Relaxed crystal structures

VO(BO3) (P3), relaxed in r2SCAN:
{"group": "P3", "cell": {"a": 5.251, "c": 4.6}, "sites": [["V", "1a", 0, 0, 0.325], ["B", "1c", "2/3", "1/3", 0.218], ["O", "1a", 0, 0, 0.667], ["O", "3d", 0.3686, 0.1623, 0.2113]]}

V2Si2O9 (P3m1), relaxed in r2SCAN:
{"group": "P3m1", "cell": {"a": 5.57, "c": 8.698}, "sites": [["V", "1a", 0, 0, 0], ["V", "1a", 0, 0, 0.4969], ["Si", "1b", "1/3", "2/3", 0.5121], ["Si", "1b", "1/3", "2/3", 0.882], ["O", "1a", 0, 0, 0.1812], ["O", "1a", 0, 0, 0.6783], ["O", "1b", "1/3", "2/3", 0.6967], ["O", "3d", 0.1754, 0.8246, 0.9437], ["O", "3d", 0.1766, 0.8234, 0.4448]]}

V2Si2O9 (Cm), relaxed in r2SCAN:
{"group": "Im", "cell": {"a": 9.567, "b": 5.548, "c": 9.152, "beta": 89.85}, "sites": [["V", "2a", 0.995, 0, 0.046], ["V", "2a", 0.0076, 0, 0.5476], ["Si", "2a", 0.6664, 0, 0.5681], ["Si", "2a", 0.6654, 0, 0.9184], ["O", "2a", 0.9767, 0, 0.217], ["O", "2a", 0.0244, 0, 0.7188], ["O", "2a", 0.6587, 0, 0.7431], ["O", "2a", 0.827, 0, 0.5112], ["O", "2a", 0.8273, 0, 0.9679], ["O", "4b", 0.09, 0.2629, 0.002], ["O", "4b", 0.0882, 0.2624, 0.4806]]}

V2Si2O9 (Pmn21), relaxed in r2SCAN:
{"group": "Pmn2_1", "cell": {"a": 5.546, "b": 9.247, "c": 9.543}, "sites": [["V", "2a", 0, 0.0527, 0.999], ["V", "2a", 0, 0.5522, 0.006], ["Si", "2a", 0, 0.9226, 0.6707], ["Si", "2a", 0, 0.576, 0.6636], ["O", "2a", 0, 0.2213, 0.9765], ["O", "2a", 0, 0.7212, 0.0264], ["O", "2a", 0, 0.7496, 0.6599], ["O", "2a", 0, -0.0304, 0.8334], ["O", "2a", 0, 0.5183, 0.8244], ["O", "4b", 0.2624, 0.0106, 0.0952], ["O", "4b", 0.2625, 0.4839, 0.0853]]}

V2Si2O9 (Pmn21), relaxed in r2SCAN:
{"group": "Pmn2_1", "cell": {"a": 5.569, "b": 8.699, "c": 9.642}, "sites": [["V", "2a", 0, 0.7995, -0.0004], ["V", "2a", 0, 0.305, 0], ["Si", "2a", 0, 0.1846, 0.668], ["Si", "2a", 0, 0.8148, 0.665], ["O", "2a", 0, 0.9807, -0.0006], ["O", "2a", 0, 0.4864, 0.0001], ["O", "2a", 0, 0.9998, 0.6666], ["O", "2a", 0, 0.2475, 0.8254], ["O", "2a", 0, 0.748, 0.8222], ["O", "4b", 0.2646, 0.7484, 0.0893], ["O", "4b", 0.2632, 0.2473, 0.0863]]}

V2Si2O9 (C2/c), relaxed in r2SCAN:
{"group": "C2/c", "cell": {"a": 7.91, "b": 9.764, "c": 8.244, "beta": 88.73}, "sites": [["V", "8f", 0.1953, 0.9965, 0.049], ["Si", "8f", 0.0008, 0.288, 0.0563], ["O", "8f", 0.1863, 0.9797, 0.2394], ["O", "8f", 0.0002, 0.1245, 0.0105], ["O", "8f", 0.1633, 0.363, 0.9734], ["O", "8f", 0.8373, 0.3653, 0.9827], ["O", "4e", 0, 0.3041, 0.25]]}

V2Si2O9 (P-3m1), relaxed in r2SCAN:
{"group": "P-3m1", "cell": {"a": 5.499, "c": 8.138}, "sites": [["V", "2d", "1/3", "2/3", 0.3352], ["Si", "2c", 0, 0, 0.1971], ["O", "1a", 0, 0, 0], ["O", "2d", "1/3", "2/3", 0.5295], ["O", "6i", 0.1604, 0.8396, 0.2613]]}
